Relaxed structures from a DFT study of these cases:
- N on O's site with added F near the interface of amorphous Al2O3 on amorphous InGaZnO4
- N on O's site near the interface of amorphous Al2O3 on amorphous InGaZnO4

They can include metastable forms and reference structures, such as a clean host or a free molecule. Learned potentials proposed many of the starting structures, and made any amorphous part.

A periodic cell (Al52FGa20In20NO157Zn20, charge +3, net moment 1 μB), relaxed in HSE06:
271
Lattice="11 0 0 0 11 0 0 0 25.6374" pbc="T T T"
O 7.512 9.486 0.205
O 0.26 9.885 0.171
Ga 8.306 3.712 0.29
In 2.506 3.873 0.474
Zn 7.007 0.313 0.706
Zn 3.55 0.624 0.705
O 5.664 7.185 0.674
In 9.368 9.047 0.925
Ga 5.733 5.282 0.963
In 3.527 7.433 1.032
O 8.946 5.268 1.137
In 10.926 6.11 1.146
O 1.374 7.699 1.118
O 5.857 3.251 1.157
O 3.838 5.277 1.366
O 9.059 2.597 1.606
Zn 10.975 2.852 1.583
O 0.402 0.927 1.653
O 3.078 2.23 1.762
Zn 1.441 9.637 1.754
O 3.303 9.993 1.761
O 0.893 4.44 2.139
O 9.57 7.563 2.448
O 8.767 10.539 2.35
O 6.09 0.583 2.46
Ga 5.945 2.391 2.719
O 6.225 5.444 2.811
Ga 10.33 0.24 2.937
Zn 8.45 5.786 2.963
O 4.063 7.602 3.033
Zn 4.289 4.763 3.261
O 0.374 9.705 3.447
Zn 8.98 2.83 3.5
Ga 2.87 2.066 3.559
In 4.086 9.774 3.631
O 0.839 6.622 3.707
Ga 10.631 7.986 3.893
O 7.154 2.806 4.047
O 4.599 2.857 3.998
Ga 0.864 4.763 4.031
In 5.949 7.157 4.018
In 7.297 10.735 3.961
O 9.761 4.524 4.136
Zn 2.642 7.03 4.204
O 5.954 9.209 4.188
O 1.45 2.928 4.295
O 10.03 1.323 4.374
O 2.966 0.486 4.556
O 2.951 5.128 4.582
O 7.845 6.545 4.822
Zn 1.451 10.2 5.018
O 2.778 8.789 5.077
O 8.58 9.901 5.334
Ga 5.956 2.574 5.543
O 6.465 0.812 5.698
O 10.461 8.027 5.697
Zn 0.246 2.684 5.752
O 4.955 6.805 5.815
In 8.697 4.686 5.923
O 0.738 4.827 6.076
In 9.574 0.434 6.258
In 8.459 7.988 6.314
In 2.737 4.214 6.484
Zn 3.098 0.959 6.638
O 6.844 3.889 6.609
O 0.566 10.711 6.637
O 4.329 2.646 6.746
O 9.527 2.652 6.699
Zn 0.201 6.543 6.747
In 3.754 8.157 6.805
Zn 5.58 5.372 6.903
O 1.674 2.453 7.168
O 4.195 10.331 7.155
O 9.272 6.148 7.312
O 1.612 7.712 7.547
O 6.974 8.72 7.527
In 6.404 10.719 7.462
O 3.881 5.255 7.928
Ga 0.748 9.35 7.852
O 8.441 0.394 7.984
F 6.72 6.08 8.3
In 8.099 2.49 8.482
Ga 4.516 2.408 8.622
O 6.192 1.69 8.667
In 0.342 3.004 8.738
O 10.123 9.078 8.694
O 4.16 8.18 8.819
O 3.454 0.968 9.116
Zn 8.62 5.558 9.125
Ga 3.923 10.086 9.066
O 9.506 3.812 9.179
In 6.269 7.969 9.341
O 1.975 9.703 9.277
O 0.031 1.12 9.515
Zn 2.028 7.626 9.545
O 5.776 10.127 9.643
Ga 4.125 5.397 9.776
In 9.488 10.823 9.788
O 1.622 3.951 10.002
Zn 1.74 0.469 10.067
O 4.318 3.534 10.062
O 8.241 7.243 10.151
Ga 9.938 7.982 10.228
O 7.249 4.384 10.324
O 0.284 6.817 10.297
Zn 6.315 0.843 10.534
O 8.22 1.295 10.492
O 5.396 6.497 10.627
O 2.889 6.425 10.759
Ga 2.833 3.043 11.128
O 9.816 9.44 11.366
N 7.622 3.939 11.451
O 2.158 1.441 11.645
In 1.099 5.344 11.6
O 3.549 9.304 11.794
In 9.218 2.441 11.892
Zn 7.444 6.815 11.926
Ga 4.25 7.458 11.865
O 5.428 1.038 12.202
O 10.681 3.782 12.259
O 2.858 4.257 12.449
O 7.811 4.933 12.416
O 5.982 8.166 12.426
Zn 5.115 10.16 12.617
O 10.233 0.919 12.922
Ga 1.062 1.222 13.101
Ga 9.904 9.07 13.195
Ga 2.414 9.061 13.307
O 8.463 7.848 13.351
O 0.633 8.318 13.42
O 3.355 7.303 13.462
Ga 6.03 1.972 13.632
O 0.608 5.636 13.628
O 7.896 2.263 13.729
O 5.849 3.785 13.901
Zn 4.006 4.421 13.886
O 1.738 10.742 13.888
Al 0.007 4.044 14.042
Al 7.694 4.138 14.109
Ga 6.859 8.433 14.079
O 6.37 10.206 14.194
O 1.019 2.597 14.267
Al 0.674 7.019 14.644
O 9.569 9.947 14.762
In 9.351 1.024 14.902
O 9.402 3.963 14.852
O 7.423 5.636 15.068
O 3.253 9.229 15.069
O 5.373 1.481 15.345
Al 3.706 7.506 15.312
O 4.151 5.71 15.407
O 5.751 7.621 15.391
O 3.14 3.465 15.715
O 2.016 6.807 15.715
O 10.273 7.253 15.672
Al 2.09 10.435 15.656
Al 6.215 10.972 15.77
Al 5.827 5.776 15.941
Al 1.397 2.55 16.043
Al 8.703 6.499 16.021
O 0.699 4.297 16.066
Al 2.427 5.1 16.128
Al 9.916 8.969 16.244
O 7.846 0.392 16.279
O 2.282 1.051 16.262
O 8.19 8.229 16.345
O 0.608 9.652 16.34
O 10.552 1.945 16.408
Al 4.646 2.781 16.4
Al 9.824 3.628 16.68
O 5.791 4.117 16.751
O 5.587 9.775 16.877
Al 6.552 8.223 17.03
O 8.948 5.193 17.213
O 8.108 2.872 17.267
O 3.963 7.682 17.328
O 6.651 6.38 17.474
O 2.796 10.217 17.642
Al 7.298 4.388 17.654
Al 7.924 1.229 17.829
O 4.321 1.976 17.907
O 2.537 5.233 17.875
Al 4.221 9.319 17.875
O 1.566 2.61 18.027
Al 1.067 9.619 18.048
Al 2.67 1.096 18.118
Al 2.75 6.9 18.369
O 10.169 9.118 18.389
O 10.358 3.538 18.494
O 1.398 7.996 18.588
O 6.51 0.592 18.665
O 9.375 0.845 18.744
Al 10.931 1.821 18.673
Al 1.173 4.325 18.658
O 0.911 0.223 18.806
O 6.793 8.513 18.778
O 0.146 5.774 18.876
Al 9.485 5.078 19.218
Al 7.241 6.795 19.219
Al 10.723 7.457 19.256
O 7.498 4.769 19.37
O 8.981 6.867 19.353
Al 5.132 1.55 19.47
O 4.577 9.37 19.647
Al 9.5 10.306 19.603
Al 6.403 10.002 19.815
O 3.372 0.916 19.858
O 3.483 6.752 19.965
O 1.904 4.257 20.348
O 0.494 1.919 20.444
O 5.972 6.412 20.405
O 5.98 2.837 20.465
O 8.029 10.214 20.503
Al 1.01 0.198 20.702
Al 6.162 4.642 20.81
Al 4.866 7.793 20.754
O 2.119 9.781 20.844
O 5.585 0.386 20.884
O 9.804 4.713 20.93
Al 3.795 10.518 20.942
O 0.133 7.496 20.98
O 10.493 10.329 21.018
Al 2.969 5.491 21.078
Al 1.323 3.015 21.478
O 6.218 8.827 21.469
O 4.387 4.596 21.684
Al 1.691 8.18 21.749
Al 6.596 1.692 21.822
Al 0.072 5.798 21.794
O 3.625 8.232 22.015
Al 7.613 9.658 22.132
O 8.265 2.367 22.235
O 1.829 6.293 22.155
O 7.208 4.869 22.302
Al 8.893 4.212 22.376
O 1.007 0.456 22.523
O 2.697 2.457 22.511
O 0.449 3.989 22.623
Al 10.627 10.224 22.826
O 3.892 10.951 22.756
Al 4.141 3.373 22.939
O 7.011 0.133 23.021
O 9.078 9.086 22.97
O 5.602 2.396 23.147
O 9.783 5.938 23.06
O 0.783 8.847 23.248
Al 2.479 0.845 23.297
Al 4.145 7.927 23.637
Al 6.597 5.777 23.688
O 5.045 6.47 23.683
Al 9.275 7.46 23.719
Al 8.696 1.716 23.835
Al 5.366 10.851 23.756
O 10.003 0.537 24.149
O 9.33 3.539 24.204
O 7.586 7.182 24.197
Al 0.106 3.942 24.306
O 5.335 9.144 24.253
O 4.049 3.467 24.715
O 2.829 8.047 24.783
O 2.171 0.536 24.966
Al 5.709 2.62 25.027
Al 1.027 8.366 24.974
O 6.716 4.621 25.065
O 7.513 1.976 25.161
O 0.996 5.147 25.206
O 10.269 7.624 25.188
Al 6.515 8.217 25.182
O 5.213 0.808 25.268
O 0.625 2.578 25.309
Al 0.444 0.726 25.43

A periodic cell (Al52FGa20In20NO157Zn20, charge +2, net moment 2 μB), relaxed in HSE06:
271
Lattice="11 0 0 0 11 0 0 0 25.6374" pbc="T T T"
O 7.58 9.49 0.22
Ga 8.306 3.744 0.265
O 0.268 9.94 0.251
In 2.602 3.981 0.458
Zn 6.938 0.268 0.642
Zn 3.545 0.588 0.641
O 5.685 7.232 0.615
Ga 5.708 5.34 0.968
O 9.004 5.341 0.966
In 3.554 7.523 1.045
In 9.409 9.099 1.046
O 5.904 3.274 1.149
In 10.962 6.16 1.102
O 1.385 7.736 1.129
O 3.87 5.386 1.327
O 3.098 2.267 1.603
O 9.075 2.711 1.622
Zn 10.993 2.93 1.61
O 3.328 9.874 1.562
O 0.405 1 1.734
Zn 1.459 9.663 1.851
O 0.894 4.535 2.202
O 5.897 0.396 2.324
O 9.665 7.545 2.518
O 8.808 10.607 2.471
Ga 5.852 2.196 2.57
O 6.403 5.616 2.763
Zn 8.473 5.786 2.788
O 4.184 7.729 3.027
Ga 10.376 0.315 3.07
Ga 2.882 2.078 3.392
In 4.215 9.916 3.447
Zn 8.911 2.885 3.527
O 0.396 9.749 3.53
Zn 4.87 4.74 3.741
O 7.162 2.203 3.91
O 4.625 2.745 3.878
O 1.064 6.749 3.887
Ga 1.312 4.887 3.99
In 6.034 7.391 4.004
Ga 10.729 8.006 3.979
O 2.912 0.421 4.09
In 7.344 10.949 4.079
O 9.298 4.636 4.168
O 6.029 9.401 4.205
O 1.656 3.007 4.344
Zn 2.912 7.171 4.383
O 10.106 1.45 4.506
O 3.177 5.184 4.58
O 7.773 6.977 5.026
O 2.919 8.981 5.125
Zn 1.612 10.371 5.066
O 6.083 4.459 5.417
Ga 5.901 2.513 5.453
O 8.644 10.04 5.468
Zn 0.241 2.779 5.704
O 6.357 0.766 5.843
In 8.161 5.081 5.801
O 4.832 7.162 5.772
O 10.48 8.028 5.789
O 0.82 4.771 5.925
In 2.796 4.006 6.351
In 9.77 0.387 6.46
Zn 0.204 6.432 6.598
In 8.534 8.217 6.558
O 4.416 2.546 6.723
F 7.69 3.169 6.69
Zn 5.273 5.662 6.744
O 0.7 10.585 6.743
In 3.812 8.484 6.911
O 10.043 2.324 7.207
O 1.744 2.385 7.196
O 9.299 6.046 7.321
Zn 3.145 1.102 7.486
O 1.721 7.579 7.531
O 4.162 10.438 7.545
In 6.354 10.808 7.654
O 6.951 8.758 7.782
O 3.984 4.834 7.894
Ga 0.762 9.171 7.898
O 8.425 0.28 8.146
N 6.648 5.702 8.272
Ga 4.961 3.273 8.398
In 8.254 2.38 8.566
O 6.206 1.891 8.667
O 10.073 8.932 8.65
In 0.398 2.673 8.816
O 6.694 4.616 8.867
O 4.291 8.159 9.034
Zn 9.41 5.457 9.159
Zn 2.399 7.368 9.35
O 1.951 9.456 9.366
O 3.296 0.953 9.537
Ga 3.897 10.08 9.475
O 9.543 3.609 9.621
O 0.014 0.843 9.678
In 6.341 8.067 9.676
O 5.769 10.275 9.854
O 1.736 3.648 10.012
In 9.324 10.797 9.989
O 4.554 3.359 10.194
O 10.939 6.379 10.175
O 8.186 7.081 10.177
Ga 9.894 7.866 10.171
Zn 1.591 0.059 10.388
Zn 6.123 1.187 10.521
O 8.105 1.391 10.633
Ga 2.99 2.499 10.866
Ga 4.21 4.996 10.943
O 2.871 6.371 10.87
O 5.492 6.271 11.192
O 9.803 9.298 11.338
In 1.141 5.101 11.498
O 3.405 9.417 11.73
O 2.093 1.23 11.808
In 9.127 2.751 11.827
Zn 7.609 6.271 11.903
Ga 4.225 7.598 11.896
O 5.887 8.538 12.118
O 5.231 1.224 12.218
O 3.178 4.063 12.216
O 10.845 3.688 12.302
O 8.04 4.504 12.36
Zn 5.082 10.335 12.465
O 10.093 1.061 12.881
Ga 9.816 8.87 13.144
Ga 0.905 1.221 13.156
O 8.3 7.716 13.213
O 0.593 8.221 13.31
Ga 2.329 9.131 13.322
O 3.347 7.428 13.468
O 0.88 5.51 13.594
Ga 5.953 2.017 13.68
O 7.795 2.217 13.793
Ga 6.72 8.454 13.833
O 5.8 3.833 13.906
Al 7.71 4.088 14.044
Zn 3.897 4.263 13.96
O 1.497 10.689 13.977
Al 0.07 4.013 14.08
O 6.327 10.232 14.128
O 1.098 2.589 14.303
Al 0.723 6.939 14.537
O 9.501 9.879 14.617
In 9.265 1.001 14.832
O 9.435 3.939 14.828
O 7.416 5.587 15.016
O 3.182 9.267 15.083
Al 3.676 7.539 15.318
O 5.758 7.623 15.262
O 5.332 1.47 15.383
O 4.106 5.726 15.363
O 10.235 7.191 15.449
O 3.139 3.467 15.726
O 1.983 6.832 15.714
Al 1.995 10.42 15.715
Al 6.193 10.95 15.727
Al 5.809 5.743 15.849
Al 8.691 6.446 15.952
Al 1.363 2.529 16.079
O 0.697 4.296 16.062
Al 2.406 5.118 16.127
Al 9.889 8.906 16.054
O 7.834 0.329 16.262
O 2.252 1.035 16.296
O 10.518 1.922 16.369
Al 4.626 2.766 16.443
O 8.249 8.175 16.365
O 0.495 9.628 16.391
Al 9.782 3.594 16.658
O 5.756 4.115 16.74
O 5.561 9.743 16.818
Al 6.567 8.215 16.959
O 8.071 2.844 17.228
O 8.928 5.175 17.173
O 3.948 7.674 17.29
O 6.622 6.383 17.398
Al 7.28 4.376 17.614
O 2.736 10.174 17.65
Al 7.903 1.196 17.804
Al 4.2 9.313 17.847
O 4.274 1.971 17.94
O 2.516 5.236 17.871
O 1.533 2.615 18.03
Al 2.624 1.07 18.147
Al 0.988 9.588 18.111
Al 2.751 6.899 18.367
O 10.316 3.53 18.479
O 6.476 0.571 18.636
O 1.387 7.959 18.593
O 10.204 9.108 18.58
O 9.347 0.844 18.745
Al 10.898 1.826 18.689
Al 1.148 4.332 18.661
O 6.78 8.513 18.721
O 0.892 0.24 18.813
O 0.113 5.765 18.887
Al 9.457 5.066 19.23
Al 7.22 6.798 19.165
O 7.483 4.752 19.329
Al 10.697 7.451 19.303
O 8.952 6.844 19.355
Al 5.108 1.524 19.481
O 4.56 9.355 19.62
Al 9.485 10.327 19.652
Al 6.385 9.983 19.795
O 3.34 0.883 19.875
O 3.488 6.752 19.959
O 1.892 4.269 20.345
O 0.477 1.949 20.442
O 5.984 2.819 20.444
O 5.967 6.404 20.358
O 7.996 10.223 20.499
Al 0.99 0.224 20.716
Al 4.866 7.78 20.75
Al 6.16 4.637 20.783
O 2.059 9.772 20.829
O 5.569 0.366 20.874
O 9.796 4.712 20.948
Al 3.756 10.463 20.95
O 0.111 7.489 21.022
Al 2.966 5.496 21.072
O 10.452 10.411 21.073
O 6.221 8.809 21.437
Al 1.322 3.027 21.483
O 4.392 4.59 21.636
Al 6.608 1.677 21.799
Al 0.076 5.796 21.827
Al 1.665 8.197 21.773
O 3.627 8.305 21.992
Al 7.606 9.647 22.125
O 8.268 2.361 22.22
O 1.847 6.316 22.156
O 7.199 4.875 22.282
Al 8.874 4.21 22.381
O 1.007 0.504 22.515
O 2.709 2.477 22.497
O 0.479 4.016 22.637
O 3.867 10.96 22.748
Al 4.163 3.381 22.904
Al 10.616 10.271 22.86
O 7.008 0.134 22.995
O 9.073 9.102 22.97
O 5.617 2.397 23.113
O 9.799 5.955 23.094
Al 2.471 0.876 23.295
O 0.778 8.899 23.271
O 5.043 6.502 23.57
Al 4.151 7.964 23.623
Al 6.589 5.804 23.666
Al 9.292 7.489 23.744
Al 5.359 10.882 23.713
Al 8.708 1.731 23.831
O 10.004 0.549 24.166
O 9.327 3.547 24.165
O 7.588 7.203 24.165
O 5.369 9.176 24.226
Al 0.105 3.951 24.318
O 4.091 3.516 24.668
O 2.83 8.072 24.758
O 2.133 0.565 24.95
Al 5.733 2.668 24.998
O 6.699 4.644 25.046
Al 1.045 8.442 25.008
O 5.208 0.847 25.211
O 7.522 1.987 25.152
O 1.03 5.143 25.207
O 10.278 7.698 25.211
Al 6.559 8.257 25.163
O 0.566 2.596 25.338
Al 0.434 0.769 25.495

A periodic cell (Al52FGa20In20NO157Zn20, charge +2, net moment 2 μB), relaxed in HSE06:
271
Lattice="11 0 0 0 11 0 0 0 25.6374" pbc="T T T"
O 7.582 9.488 0.223
Ga 8.31 3.742 0.265
O 0.273 9.939 0.256
In 2.608 3.978 0.462
Zn 6.94 0.267 0.641
Zn 3.55 0.582 0.645
O 5.685 7.228 0.616
Ga 5.715 5.337 0.966
O 9.01 5.34 0.965
In 9.412 9.099 1.048
O 5.908 3.273 1.147
In 10.967 6.159 1.106
In 3.557 7.52 1.051
O 1.389 7.733 1.132
O 3.878 5.378 1.345
O 3.102 2.265 1.605
O 9.08 2.708 1.618
Zn 10.998 2.931 1.613
O 3.332 9.868 1.565
O 0.412 1 1.739
Zn 1.463 9.659 1.858
O 0.9 4.533 2.21
O 5.896 0.4 2.319
O 9.669 7.545 2.52
O 8.815 10.608 2.472
Ga 5.854 2.198 2.569
O 6.408 5.61 2.76
Zn 8.479 5.786 2.788
O 4.184 7.722 3.033
Ga 10.384 0.312 3.073
Ga 2.887 2.077 3.394
In 4.222 9.914 3.45
Zn 8.913 2.88 3.522
O 0.401 9.746 3.537
Zn 4.856 4.743 3.717
O 7.165 2.202 3.909
O 4.627 2.752 3.877
O 1.065 6.752 3.892
Ga 1.315 4.892 3.998
In 6.044 7.386 3.996
Ga 10.727 8.006 3.986
O 2.915 0.418 4.087
In 7.348 10.951 4.076
O 9.307 4.63 4.161
O 6.046 9.394 4.17
O 1.673 3.012 4.358
Zn 2.909 7.182 4.391
O 10.112 1.449 4.507
O 3.185 5.197 4.602
O 7.786 6.972 5.016
O 2.93 8.986 5.135
Zn 1.619 10.374 5.074
O 6.091 4.465 5.415
Ga 5.905 2.513 5.453
O 8.64 10.044 5.473
Zn 0.234 2.777 5.699
O 6.323 0.751 5.825
In 8.163 5.072 5.79
O 4.872 7.198 5.784
O 10.473 8.023 5.795
O 0.809 4.768 5.926
In 2.778 3.991 6.359
In 9.774 0.386 6.465
F 7.702 3.119 6.632
Zn 0.192 6.427 6.605
In 8.523 8.216 6.558
O 4.428 2.567 6.732
Zn 5.192 5.633 6.682
O 0.697 10.576 6.744
In 3.82 8.489 6.925
O 10.044 2.327 7.209
O 1.743 2.368 7.199
O 9.281 6.033 7.32
Zn 3.169 1.116 7.505
O 1.722 7.575 7.532
O 4.167 10.44 7.56
In 6.355 10.817 7.651
O 6.958 8.77 7.799
O 3.951 4.854 7.894
Ga 0.762 9.166 7.903
O 8.424 0.289 8.143
O 6.614 5.794 8.245
Ga 4.995 3.314 8.396
In 8.244 2.392 8.555
O 6.204 1.881 8.662
O 10.071 8.928 8.651
In 0.396 2.667 8.818
N 6.672 4.67 8.755
O 4.3 8.161 9.052
Zn 9.393 5.452 9.161
Zn 2.409 7.356 9.345
O 1.95 9.45 9.37
O 3.293 0.949 9.549
Ga 3.893 10.079 9.489
O 9.537 3.605 9.624
O 0.011 0.837 9.678
In 6.35 8.111 9.707
O 5.767 10.284 9.872
O 1.732 3.643 10.012
In 9.317 10.798 9.986
O 4.553 3.358 10.19
O 10.926 6.371 10.176
O 8.176 7.083 10.178
Ga 9.888 7.863 10.171
Zn 1.585 0.053 10.391
Zn 6.119 1.2 10.521
O 8.101 1.391 10.633
Ga 2.989 2.493 10.863
O 2.871 6.366 10.873
Ga 4.21 4.988 10.954
O 5.491 6.259 11.213
O 9.796 9.297 11.335
In 1.135 5.096 11.494
O 3.407 9.417 11.731
O 2.087 1.228 11.808
In 9.125 2.748 11.825
Zn 7.595 6.263 11.9
Ga 4.222 7.593 11.894
O 5.888 8.537 12.108
O 5.229 1.228 12.22
O 3.175 4.053 12.218
O 10.842 3.684 12.303
O 8.039 4.5 12.361
Zn 5.084 10.338 12.46
O 10.091 1.06 12.884
Ga 9.813 8.867 13.141
Ga 0.903 1.22 13.157
O 8.297 7.713 13.21
O 0.592 8.221 13.308
Ga 2.329 9.132 13.324
O 3.347 7.43 13.469
O 0.881 5.507 13.593
Ga 5.952 2.018 13.682
O 7.793 2.216 13.797
Ga 6.718 8.451 13.83
O 5.798 3.834 13.909
Al 7.711 4.087 14.045
Zn 3.894 4.259 13.962
O 1.496 10.688 13.98
Al 0.07 4.012 14.08
O 6.323 10.228 14.125
O 1.098 2.588 14.304
Al 0.723 6.937 14.534
O 9.5 9.877 14.614
In 9.264 1 14.833
O 9.435 3.939 14.829
O 7.416 5.584 15.018
O 3.181 9.266 15.086
Al 3.675 7.538 15.319
O 5.758 7.621 15.261
O 5.331 1.468 15.384
O 4.105 5.725 15.364
O 10.235 7.188 15.445
O 3.139 3.466 15.729
O 1.981 6.831 15.713
Al 1.993 10.418 15.718
Al 6.192 10.947 15.726
Al 5.809 5.741 15.848
Al 8.692 6.443 15.952
Al 9.89 8.903 16.048
Al 1.362 2.528 16.081
O 0.696 4.295 16.064
Al 2.405 5.118 16.128
O 7.833 0.326 16.262
O 2.251 1.034 16.299
O 10.518 1.921 16.371
Al 4.626 2.764 16.445
O 8.251 8.172 16.367
O 0.492 9.626 16.394
Al 9.783 3.592 16.66
O 5.756 4.114 16.741
O 5.561 9.74 16.818
Al 6.569 8.213 16.959
O 8.071 2.842 17.23
O 8.929 5.174 17.174
O 3.948 7.673 17.291
O 6.622 6.382 17.398
Al 7.28 4.375 17.614
O 2.736 10.172 17.652
Al 7.903 1.194 17.804
Al 4.2 9.311 17.848
O 4.274 1.969 17.942
O 2.516 5.235 17.872
O 1.533 2.614 18.032
Al 2.623 1.069 18.149
Al 0.986 9.586 18.114
Al 2.751 6.898 18.369
O 10.316 3.529 18.481
O 6.477 0.569 18.638
O 1.387 7.957 18.595
O 10.206 9.107 18.588
O 9.348 0.843 18.747
Al 10.899 1.825 18.692
Al 1.148 4.33 18.663
O 6.781 8.512 18.722
O 0.893 0.239 18.816
O 0.114 5.764 18.891
Al 9.458 5.065 19.233
Al 7.22 6.797 19.166
O 7.484 4.751 19.33
Al 10.697 7.45 19.307
O 8.952 6.842 19.358
Al 5.109 1.523 19.483
O 4.561 9.354 19.621
Al 9.486 10.327 19.657
Al 6.386 9.981 19.796
O 3.34 0.882 19.877
O 3.489 6.751 19.961
O 1.895 4.268 20.346
O 0.478 1.949 20.445
O 5.986 2.817 20.445
O 5.968 6.402 20.36
O 7.997 10.222 20.502
Al 0.991 0.223 20.719
Al 6.162 4.635 20.784
Al 4.867 7.778 20.751
O 2.06 9.77 20.832
O 5.57 0.365 20.875
O 9.798 4.71 20.951
O 0.112 7.488 21.026
Al 3.757 10.462 20.951
Al 2.968 5.495 21.073
O 10.453 10.412 21.078
O 6.222 8.807 21.439
Al 1.325 3.026 21.486
O 4.394 4.589 21.637
Al 6.61 1.675 21.801
Al 0.077 5.795 21.83
Al 1.667 8.196 21.776
O 3.629 8.302 21.995
Al 7.608 9.645 22.127
O 8.271 2.359 22.222
O 1.85 6.315 22.158
O 7.202 4.873 22.282
Al 8.877 4.207 22.383
O 1.01 0.504 22.518
O 2.712 2.477 22.501
O 0.482 4.015 22.64
O 3.869 10.957 22.749
Al 4.166 3.381 22.906
Al 10.618 10.271 22.864
O 7.009 0.131 22.997
O 9.075 9.101 22.972
O 5.62 2.398 23.114
O 9.801 5.954 23.097
Al 2.475 0.875 23.299
O 0.782 8.899 23.275
O 5.046 6.499 23.573
Al 4.153 7.96 23.625
Al 6.593 5.803 23.666
Al 9.295 7.488 23.748
Al 5.361 10.878 23.714
Al 8.713 1.729 23.834
O 10.008 0.547 24.17
O 9.332 3.545 24.166
O 7.591 7.202 24.167
O 5.37 9.173 24.229
Al 0.11 3.95 24.321
O 4.095 3.518 24.67
O 2.833 8.067 24.762
O 2.138 0.563 24.953
Al 5.736 2.666 24.998
O 6.705 4.643 25.046
Al 1.048 8.441 25.012
O 5.209 0.845 25.21
O 7.525 1.986 25.151
O 1.036 5.141 25.213
O 10.282 7.698 25.215
Al 6.561 8.255 25.166
O 0.57 2.595 25.341
Al 0.439 0.767 25.5
